Relaxed point defects in BiAlO3 (R3c)

Each is one defect in a periodic cell, named by the atoms that it adds and removes. Nearby atoms may have rearranged, and its site needn't be the most stable one. Unless it was free, the lattice is the bulk crystal's, which may come from another functional.

One interstitial Pd atom (Al16Bi16O48Pd, charge +2), loosely relaxed in r2SCAN:
81
Lattice="-5.3726 -9.3057 0 -10.7453 0 0 -5.3726 -3.1019 -8.9046" pbc="T T T"
Bi -16.14 -12.341 -8.876
Al -16.142 -6.192 -8.151
Al -18.839 -10.863 -8.131
Al -13.414 -10.835 -8.128
Al -10.759 -6.203 -8.015
O -18.604 -9.246 -7.179
O -13.157 -9.244 -7.155
O -6.782 -2.52 -7.201
O -17.506 -11.779 -7.132
O -14.921 -11.461 -7.148
O -9.57 -11.43 -7.146
O -14.88 -7.172 -7.129
O -9.455 -7.15 -7.099
O -12.271 -6.778 -7.093
O -6.865 -6.776 -7.079
O -15.887 -4.597 -7.125
O -10.549 -4.602 -7.063
Bi -16.229 -9.567 -6.799
Bi -10.705 -9.335 -6.685
Bi -13.418 -4.745 -6.689
Bi -8.145 -4.723 -6.689
Al -5.399 -3.026 -5.999
Al -13.353 -7.822 -5.91
Al -8.102 -7.764 -5.881
Al -10.776 -3.158 -5.824
Bi -15.973 -6.781 -5.094
O -14.751 -8.69 -4.959
O -6.784 -3.877 -4.969
O -16.346 -10.83 -4.916
O -10.976 -10.779 -4.942
O -9.337 -8.75 -4.918
O -17.389 -8.482 -4.929
O -11.927 -8.349 -4.874
O -13.667 -6.175 -4.931
O -8.281 -6.132 -4.89
O -12.09 -4.085 -4.897
O -14.709 -3.704 -4.864
O -9.295 -3.701 -4.867
Bi -10.755 -6.268 -4.421
Bi -8.032 -1.663 -4.431
Bi -2.679 -1.553 -4.411
Pd -5.396 -4.592 -3.752
Al -10.746 -9.274 -3.672
Al -16.121 -9.354 -3.634
Al -13.36 -4.661 -3.603
Al -8.164 -4.653 -3.624
O -6.876 -9.905 -2.682
O -15.887 -7.698 -2.738
O -10.464 -7.708 -2.683
O -12.146 -5.694 -2.684
O -13.194 -3.04 -2.657
O -7.907 -3.03 -2.659
O -9.456 -0.95 -2.692
O -4.07 -0.938 -2.684
O -12.174 -9.989 -2.646
O -6.802 -5.498 -2.618
O -9.596 -5.242 -2.647
O -14.762 -5.283 -2.52
Bi -8.038 -7.773 -2.238
Bi -13.556 -7.73 -2.247
Bi -10.739 -3.132 -2.21
Bi -5.459 -2.657 -2.023
Al -10.754 -6.207 -1.412
Al -5.374 -6.161 -1.435
Al -8.158 -1.504 -1.389
Al -2.658 -1.525 -1.396
O -13.707 -9.212 -0.465
O -8.261 -9.191 -0.503
O -6.636 -7.141 -0.495
O -14.608 -6.773 -0.468
O -11.052 -4.582 -0.473
O -9.378 -2.536 -0.458
O -11.975 -7.216 -0.42
O -9.238 -6.762 -0.439
O -5.613 -4.549 -0.384
O -3.959 -2.425 -0.36
O -11.947 -2.111 -0.424
O -6.681 -2.064 -0.3
Bi -7.991 -4.705 -0.034
Bi -2.75 -4.667 -0.029
Bi -0.054 -0.02 -0.034

One interstitial Pd atom (Al16Bi16O48Pd, charge +4), loosely relaxed in r2SCAN:
81
Lattice="-5.3726 -9.3057 0 -10.7453 0 0 -5.3726 -3.1019 -8.9046" pbc="T T T"
Bi -16.126 -12.337 -8.897
Al -18.824 -10.857 -8.129
Al -13.421 -10.832 -8.134
Al -16.135 -6.159 -8.133
Al -10.743 -6.2 -8.026
O -14.93 -11.46 -7.159
O -9.578 -11.378 -7.16
O -18.557 -9.202 -7.178
O -15.84 -4.546 -7.15
O -6.8 -2.538 -7.226
O -17.51 -11.76 -7.119
O -13.171 -9.237 -7.142
O -9.391 -7.113 -7.148
O -12.256 -6.78 -7.105
O -10.561 -4.596 -7.089
O -14.894 -7.109 -7.041
Bi -16.234 -9.588 -6.863
O -6.758 -6.685 -6.899
Bi -10.693 -9.341 -6.693
Bi -13.392 -4.742 -6.71
Bi -8.146 -4.728 -6.693
Al -5.402 -3.007 -6.033
Al -13.327 -7.817 -5.904
Al -8.091 -7.737 -5.871
Al -10.777 -3.143 -5.835
Bi -15.93 -6.79 -5.119
O -11.015 -10.768 -4.989
O -6.771 -3.893 -4.987
O -16.352 -10.787 -4.932
O -9.313 -8.766 -4.924
O -14.746 -8.626 -4.924
O -17.347 -8.367 -4.878
O -11.92 -8.339 -4.855
O -13.668 -6.151 -4.925
O -8.35 -6.119 -4.871
O -12.094 -4.068 -4.901
O -14.726 -3.678 -4.857
O -9.292 -3.67 -4.863
Bi -8.057 -1.669 -4.459
Bi -10.751 -6.291 -4.411
Bi -13.394 -1.607 -4.447
Pd -5.39 -4.592 -3.777
Al -10.744 -9.294 -3.697
Al -16.126 -9.35 -3.624
Al -13.331 -4.667 -3.6
Al -8.188 -4.663 -3.631
O -12.139 -10.057 -2.652
O -6.912 -9.899 -2.7
O -15.848 -7.706 -2.689
O -10.442 -7.738 -2.675
O -12.147 -5.701 -2.653
O -6.775 -5.513 -2.674
O -13.161 -3.055 -2.659
O -7.859 -3.047 -2.668
O -4.131 -1.065 -2.729
O -9.448 -0.961 -2.703
O -9.599 -5.229 -2.615
O -14.771 -5.269 -2.543
Bi -13.548 -7.762 -2.259
Bi -8.057 -7.773 -2.25
Bi -10.753 -3.154 -2.192
Bi -5.524 -2.675 -2.05
Al -5.372 -6.189 -1.45
Al -10.75 -6.204 -1.392
Al -8.181 -1.506 -1.392
Al -2.67 -1.545 -1.422
O -13.704 -9.207 -0.47
O -8.307 -9.203 -0.538
O -6.649 -7.113 -0.489
O -14.572 -6.729 -0.477
O -9.38 -2.542 -0.454
O -4.033 -2.449 -0.463
O -11.954 -7.206 -0.387
O -9.238 -6.757 -0.428
O -11.059 -4.577 -0.418
O -5.632 -4.537 -0.441
O -11.983 -2.107 -0.389
O -6.674 -2.099 -0.361
Bi -13.494 -4.717 -0.084
Bi -7.96 -4.732 -0.047
Bi -0.07 -0.03 -0.047

One interstitial Pd atom (Al16Bi16O48Pd), loosely relaxed in r2SCAN:
81
Lattice="-5.3726 -9.3057 0 -10.7453 0 0 -5.3726 -3.1019 -8.9046" pbc="T T T"
Bi -18.749 -7.798 -8.877
Al -18.828 -10.899 -8.116
Al -13.441 -10.87 -8.139
Al -16.109 -6.198 -8.119
Al -10.749 -6.22 -8.027
O -9.587 -11.452 -7.164
O -15.817 -4.608 -7.177
O -12.188 -2.614 -7.167
O -14.912 -11.492 -7.132
O -18.536 -9.297 -7.143
O -9.461 -7.255 -7.12
O -14.843 -7.198 -7.138
O -12.233 -6.905 -7.123
O -6.848 -6.853 -7.114
O -6.824 -2.589 -7.068
O -13.24 -9.327 -7.038
O -10.545 -4.686 -7.021
Bi -10.766 -9.309 -6.667
Bi -16.236 -9.171 -6.745
Bi -13.433 -4.682 -6.69
Bi -8.098 -4.665 -6.712
Al -13.427 -7.746 -5.875
Al -10.814 -3.154 -5.935
Al -5.346 -3.177 -5.934
Al -8.107 -7.746 -5.842
Bi -13.917 -10.736 -5.051
O -16.269 -10.79 -4.977
O -10.711 -10.824 -4.96
O -6.6 -4.361 -5.047
O -9.316 -8.769 -4.902
O -14.775 -8.615 -4.873
O -17.347 -8.368 -4.906
O -13.595 -6.156 -4.93
O -8.383 -6.172 -4.894
O -14.61 -3.757 -4.926
O -9.236 -3.685 -4.923
O -11.958 -8.434 -4.843
O -12.004 -4.073 -4.842
Bi -10.753 -6.207 -4.457
Bi -16.118 -6.265 -4.445
Bi -2.815 -1.558 -4.437
Al -13.379 -4.706 -3.669
Pd -6.676 -2.382 -3.65
Al -16.157 -9.312 -3.612
Al -10.749 -9.265 -3.577
Al -8.082 -4.715 -3.642
O -17.593 -10.025 -2.712
O -10.405 -7.671 -2.699
O -12.185 -5.729 -2.661
O -6.797 -5.699 -2.684
O -14.912 -5.363 -2.702
O -9.634 -5.255 -2.725
O -9.437 -1.012 -2.723
O -4.046 -0.954 -2.651
O -15.977 -7.782 -2.585
O -13.353 -3.128 -2.62
O -8.072 -3.27 -2.415
O -12.083 -9.633 -2.275
Bi -10.548 -3.07 -2.254
Bi -13.432 -7.784 -2.235
Bi -8.054 -7.766 -2.221
Bi -4.928 -3.285 -2.094
Al -5.38 -6.273 -1.384
Al -10.739 -6.219 -1.433
Al -8.017 -1.545 -1.423
Al -2.587 -1.528 -1.385
O -8.209 -9.233 -0.475
O -11.987 -7.274 -0.462
O -9.202 -6.78 -0.489
O -13.768 -9.282 -0.417
O -6.62 -7.173 -0.359
O -14.591 -6.796 -0.435
O -10.976 -4.65 -0.426
O -5.556 -4.636 -0.42
O -9.322 -2.564 -0.42
O -11.895 -2.167 -0.431
O -3.872 -2.484 -0.308
O -6.574 -2.143 -0.331
Bi -5.487 -0.09 -0.121
Bi -16.109 -9.304 -0.016
Bi -8.04 -4.605 -0.049

One interstitial Pd atom (Al16Bi16O48Pd, charge +1, atomic moments summing to 1 μB), loosely relaxed in r2SCAN:
81
Lattice="-5.3726 -9.3057 0 -10.7453 0 0 -5.3726 -3.1019 -8.9046" pbc="T T T"
Bi -18.752 -7.804 -8.867
Al -18.81 -10.913 -8.126
Al -13.423 -10.865 -8.143
Al -16.118 -6.196 -8.113
Al -10.744 -6.224 -8.024
O -9.56 -11.494 -7.188
O -14.839 -7.207 -7.151
O -12.178 -2.628 -7.161
O -14.891 -11.5 -7.126
O -18.555 -9.308 -7.142
O -9.459 -7.229 -7.091
O -17.58 -6.885 -7.115
O -12.228 -6.891 -7.116
O -10.506 -4.657 -7.059
O -15.857 -4.631 -7.133
O -6.801 -2.581 -7.092
O -13.211 -9.329 -7.039
Bi -16.268 -9.129 -6.773
Bi -10.771 -9.265 -6.673
Bi -13.471 -4.682 -6.682
Bi -8.11 -4.632 -6.672
Al -5.32 -3.147 -5.958
Al -13.427 -7.74 -5.88
Al -10.831 -3.161 -5.918
Al -8.102 -7.726 -5.828
Bi -13.971 -10.72 -5.081
O -16.262 -10.801 -4.977
O -10.693 -10.8 -4.979
O -9.306 -8.734 -4.873
O -14.769 -8.633 -4.894
O -17.339 -8.371 -4.909
O -11.937 -8.404 -4.869
O -13.64 -6.16 -4.925
O -8.303 -6.135 -4.891
O -6.601 -4.172 -4.915
O -12.009 -4.11 -4.858
O -14.604 -3.738 -4.925
O -9.259 -3.698 -4.912
Bi -10.783 -6.206 -4.431
Bi -5.398 -6.241 -4.415
Bi -2.82 -1.544 -4.432
Al -13.39 -4.705 -3.669
Pd -6.675 -2.363 -3.682
Al -16.166 -9.311 -3.62
Al -10.724 -9.255 -3.606
Al -8.103 -4.723 -3.599
O -17.594 -10.009 -2.704
O -10.453 -7.703 -2.662
O -12.19 -5.732 -2.67
O -6.794 -5.697 -2.654
O -14.913 -5.345 -2.694
O -9.628 -5.288 -2.705
O -9.468 -1.028 -2.723
O -4.047 -0.961 -2.657
O -15.925 -7.757 -2.637
O -13.35 -3.132 -2.617
O -12.124 -9.831 -2.473
O -8.052 -3.267 -2.418
Bi -13.438 -7.813 -2.238
Bi -8.087 -7.761 -2.205
Bi -10.597 -3.042 -2.244
Bi -4.941 -3.273 -2.087
Al -5.371 -6.277 -1.384
Al -10.747 -6.227 -1.416
Al -8.029 -1.577 -1.418
Al -2.594 -1.522 -1.388
O -13.697 -9.298 -0.46
O -8.228 -9.238 -0.466
O -11.983 -7.285 -0.457
O -14.578 -6.835 -0.466
O -9.194 -6.773 -0.473
O -6.6 -7.209 -0.38
O -10.997 -4.656 -0.42
O -5.518 -4.653 -0.401
O -9.327 -2.569 -0.412
O -11.894 -2.169 -0.442
O -3.863 -2.496 -0.318
O -6.558 -2.168 -0.343
Bi -5.463 -0.108 -0.06
Bi -5.376 -9.295 -0.014
Bi -8.048 -4.591 -0.049

One interstitial Pd atom (Al16Bi16O48Pd, charge +3, atomic moments summing to 0.9 μB), loosely relaxed in r2SCAN:
81
Lattice="-5.3726 -9.3057 0 -10.7453 0 0 -5.3726 -3.1019 -8.9046" pbc="T T T"
Bi -16.129 -12.338 -8.877
Al -18.831 -10.863 -8.126
Al -13.418 -10.833 -8.13
Al -16.144 -6.178 -8.131
Al -10.756 -6.206 -8.016
O -18.581 -9.234 -7.177
O -13.168 -9.236 -7.153
O -6.788 -2.519 -7.213
O -17.508 -11.779 -7.125
O -14.924 -11.462 -7.147
O -9.571 -11.41 -7.149
O -14.909 -7.145 -7.064
O -9.443 -7.145 -7.113
O -12.278 -6.773 -7.101
O -15.88 -4.572 -7.131
O -10.551 -4.603 -7.074
O -6.845 -6.742 -7.027
Bi -16.22 -9.57 -6.816
Bi -10.698 -9.336 -6.69
Bi -13.414 -4.742 -6.692
Bi -8.147 -4.727 -6.688
Al -5.404 -3.013 -6.016
Al -13.342 -7.819 -5.907
Al -8.097 -7.749 -5.878
Al -10.78 -3.154 -5.827
Bi -15.936 -6.799 -5.072
O -10.992 -10.773 -4.961
O -6.785 -3.872 -4.975
O -16.353 -10.812 -4.92
O -9.321 -8.76 -4.917
O -14.748 -8.669 -4.943
O -17.36 -8.427 -4.922
O -11.922 -8.345 -4.87
O -13.669 -6.167 -4.92
O -8.309 -6.124 -4.883
O -12.096 -4.081 -4.899
O -14.719 -3.688 -4.859
O -9.3 -3.69 -4.86
Bi -10.755 -6.279 -4.415
Bi -8.043 -1.674 -4.44
Bi -13.412 -1.582 -4.43
Pd -5.4 -4.579 -3.762
Al -10.745 -9.284 -3.685
Al -16.122 -9.361 -3.623
Al -13.345 -4.664 -3.596
Al -8.182 -4.659 -3.624
O -6.898 -9.896 -2.693
O -15.87 -7.696 -2.733
O -10.46 -7.726 -2.678
O -12.148 -5.699 -2.666
O -13.175 -3.045 -2.661
O -7.896 -3.04 -2.657
O -9.457 -0.959 -2.687
O -4.102 -1.001 -2.699
O -12.156 -10.028 -2.648
O -6.791 -5.501 -2.645
O -9.597 -5.246 -2.63
O -14.774 -5.268 -2.531
Bi -8.047 -7.772 -2.242
Bi -13.537 -7.743 -2.24
Bi -10.742 -3.144 -2.196
Bi -5.484 -2.66 -2.027
Al -10.751 -6.209 -1.401
Al -5.37 -6.171 -1.44
Al -8.172 -1.509 -1.387
Al -2.661 -1.535 -1.409
O -13.703 -9.214 -0.463
O -8.279 -9.199 -0.517
O -6.645 -7.128 -0.5
O -14.592 -6.755 -0.475
O -11.972 -7.216 -0.412
O -9.242 -6.769 -0.432
O -11.053 -4.586 -0.443
O -5.635 -4.547 -0.403
O -9.377 -2.542 -0.442
O -3.994 -2.44 -0.408
O -11.959 -2.111 -0.415
O -6.671 -2.082 -0.333
Bi -7.968 -4.717 -0.044
Bi -2.73 -4.687 -0.034
Bi -0.059 -0.026 -0.037
